Relaxed structures: Sc3PtGa5

Films of Sc3PtGa5 with (10-10) faces were cut to different thicknesses. Each has the bulk's composition, and bare surfaces. Indices refer to the conventional cell of the ordered crystal (P-62m). The in-plane lattice was held at the bulk's, and all atoms relaxed.

The (10-10) surface of Sc3PtGa5 (P-62m), 5.7 Å film, relaxed in r2SCAN:
9
Lattice="6.6453 0 0 0 4.0936 0 0 0 17.8089" pbc="T T F"
Sc 4.66 0 6.612
Ga 6.622 2.047 6.738
Ga 2.508 2.047 7.469
Sc 0.577 0 8.904
Pt 3.329 0 8.904
Ga 5.063 2.047 8.904
Ga 2.508 2.047 10.34
Ga 6.622 2.047 11.071
Sc 4.66 0 11.197

The (10-10) surface of Sc3PtGa5 (P-62m), 5.7 Å film, relaxed in PBEsol:
9
Lattice="6.6097 0 0 0 4.0609 0 0 0 17.8089" pbc="T T F"
Sc 4.632 0 6.63
Ga 6.589 2.03 6.749
Ga 2.496 2.03 7.468
Sc 0.573 0 8.904
Pt 3.31 0 8.904
Ga 5.036 2.03 8.904
Ga 2.496 2.03 10.341
Ga 6.589 2.03 11.059
Sc 4.632 0 11.179

The (10-10) surface of Sc3PtGa5 (P-62m), 11.4 Å film, relaxed in r2SCAN:
18
Lattice="6.6453 0 0 0 4.0936 0 0 0 23.5329" pbc="T T F"
Sc 4.613 0 6.635
Ga 6.603 2.047 6.757
Ga 2.516 2.047 7.403
Sc 0.568 0 8.793
Ga 5.002 2.047 8.863
Pt 3.325 0 8.974
Ga 2.513 2.047 10.297
Ga 0.013 2.047 10.792
Sc 4.75 0 11.339
Sc 1.428 0 12.194
Ga 3.335 2.047 12.741
Ga 5.836 2.047 13.236
Pt 0.002 0 14.559
Sc 3.891 0 14.74
Ga 1.679 2.047 14.67
Ga 5.839 2.047 16.13
Ga 3.281 2.047 16.776
Sc 1.291 0 16.897

The (10-10) surface of Sc3PtGa5 (P-62m), 11.4 Å film, relaxed in PBEsol:
18
Lattice="6.6097 0 0 0 4.0609 0 0 0 23.5329" pbc="T T F"
Sc 4.585 0 6.665
Ga 6.572 2.03 6.773
Ga 2.506 2.03 7.422
Sc 0.562 0 8.815
Ga 4.977 2.03 8.874
Pt 3.307 0 8.989
Ga 2.498 2.03 10.311
Ga 0.011 2.03 10.796
Sc 4.726 0 11.346
Sc 1.421 0 12.187
Ga 3.316 2.03 12.737
Ga 5.803 2.03 13.222
Pt 0.003 0 14.544
Sc 3.867 0 14.718
Ga 1.672 2.03 14.659
Ga 5.811 2.03 16.111
Ga 3.267 2.03 16.76
Sc 1.281 0 16.868

The (10-10) surface of Sc3PtGa5 (P-62m), 17.2 Å film, relaxed in r2SCAN:
27
Lattice="6.6453 0 0 0 4.0936 0 0 0 29.2568" pbc="T T F"
Sc 4.601 0 6.61
Ga 6.598 2.047 6.739
Ga 2.515 2.047 7.365
Sc 0.559 0 8.772
Ga 4.996 2.047 8.835
Pt 3.315 0 8.956
Ga 2.5 2.047 10.268
Ga 0.004 2.047 10.772
Sc 4.747 0 11.303
Sc 1.409 0 12.185
Ga 3.334 2.047 12.707
Ga 5.845 2.047 13.204
Pt 0.021 0 14.628
Sc 3.869 0 14.628
Ga 1.654 2.047 14.628
Ga 5.845 2.047 16.053
Ga 3.334 2.047 16.55
Sc 1.409 0 17.072
Sc 4.747 0 17.954
Ga 0.004 2.047 18.485
Ga 2.5 2.047 18.989
Pt 3.315 0 20.301
Ga 4.996 2.047 20.421
Sc 0.559 0 20.485
Ga 2.515 2.047 21.892
Ga 6.598 2.047 22.518
Sc 4.601 0 22.647

The (10-10) surface of Sc3PtGa5 (P-62m), 17.2 Å film, relaxed in PBEsol:
27
Lattice="6.6097 0 0 0 4.0609 0 0 0 29.2568" pbc="T T F"
Sc 4.576 0 6.657
Ga 6.567 2.03 6.775
Ga 2.504 2.03 7.404
Sc 0.553 0 8.814
Ga 4.972 2.03 8.867
Pt 3.298 0 8.986
Ga 2.485 2.03 10.3
Ga 0.003 2.03 10.792
Sc 4.723 0 11.328
Sc 1.402 0 12.2
Ga 3.315 2.03 12.718
Ga 5.812 2.03 13.21
Pt 0.017 0 14.628
Sc 3.844 0 14.628
Ga 1.646 2.03 14.628
Ga 5.812 2.03 16.047
Ga 3.315 2.03 16.539
Sc 1.402 0 17.057
Sc 4.723 0 17.929
Ga 0.003 2.03 18.464
Ga 2.485 2.03 18.957
Pt 3.298 0 20.271
Sc 0.553 0 20.443
Ga 4.972 2.03 20.39
Ga 2.504 2.03 21.852
Ga 6.567 2.03 22.482
Sc 4.576 0 22.6

The (10-10) surface of Sc3PtGa5 (P-62m), 22.9 Å film, relaxed in r2SCAN:
36
Lattice="6.6453 0 0 0 4.0936 0 0 0 34.9807" pbc="T T F"
Sc 4.597 0 6.595
Ga 6.59 2.047 6.726
Ga 2.508 2.047 7.347
Sc 0.554 0 8.755
Ga 4.989 2.047 8.822
Pt 3.307 0 8.938
Ga 2.494 2.047 10.252
Ga 6.644 2.047 10.757
Sc 4.736 0 11.278
Sc 1.406 0 12.166
Ga 3.332 2.047 12.689
Ga 5.841 2.047 13.186
Pt 0.018 0 14.619
Sc 3.866 0 14.608
Ga 1.654 2.047 14.61
Ga 5.841 2.047 16.029
Ga 3.337 2.047 16.53
Sc 1.416 0 17.037
Sc 4.738 0 17.943
Ga 0.015 2.047 18.451
Ga 2.518 2.047 18.952
Sc 0.544 0 20.372
Pt 3.341 0 20.362
Ga 4.977 2.047 20.371
Ga 2.519 2.047 21.794
Ga 0.009 2.047 22.292
Sc 4.729 0 22.815
Sc 1.414 0 23.702
Ga 3.321 2.047 24.224
Ga 5.817 2.047 24.729
Pt 6.629 0 26.043
Sc 3.876 0 26.225
Ga 1.667 2.047 26.159
Ga 5.831 2.047 27.634
Ga 3.268 2.047 28.255
Sc 1.274 0 28.385

The (10-10) surface of Sc3PtGa5 (P-62m), 22.9 Å film, relaxed in PBEsol:
36
Lattice="6.6097 0 0 0 4.0609 0 0 0 34.9807" pbc="T T F"
Sc 4.572 0 6.657
Ga 6.56 2.03 6.776
Ga 2.499 2.03 7.402
Sc 0.549 0 8.814
Ga 4.965 2.03 8.868
Pt 3.291 0 8.983
Ga 2.48 2.03 10.299
Ga 6.608 2.03 10.793
Sc 4.713 0 11.321
Sc 1.4 0 12.197
Ga 3.313 2.03 12.716
Ga 5.809 2.03 13.208
Pt 0.015 0 14.633
Sc 3.842 0 14.627
Ga 1.646 2.03 14.627
Ga 5.806 2.03 16.039
Ga 3.317 2.03 16.536
Sc 1.407 0 17.039
Sc 4.712 0 17.941
Ga 0.012 2.03 18.445
Ga 2.501 2.03 18.941
Pt 3.32 0 20.348
Sc 0.537 0 20.354
Ga 4.951 2.03 20.354
Ga 2.504 2.03 21.772
Ga 0.008 2.03 22.264
Sc 4.704 0 22.783
Sc 1.408 0 23.66
Ga 3.304 2.03 24.188
Ga 5.785 2.03 24.681
Pt 6.596 0 25.997
Ga 1.661 2.03 26.113
Sc 3.854 0 26.166
Ga 5.804 2.03 27.579
Ga 3.255 2.03 28.205
Sc 1.267 0 28.324
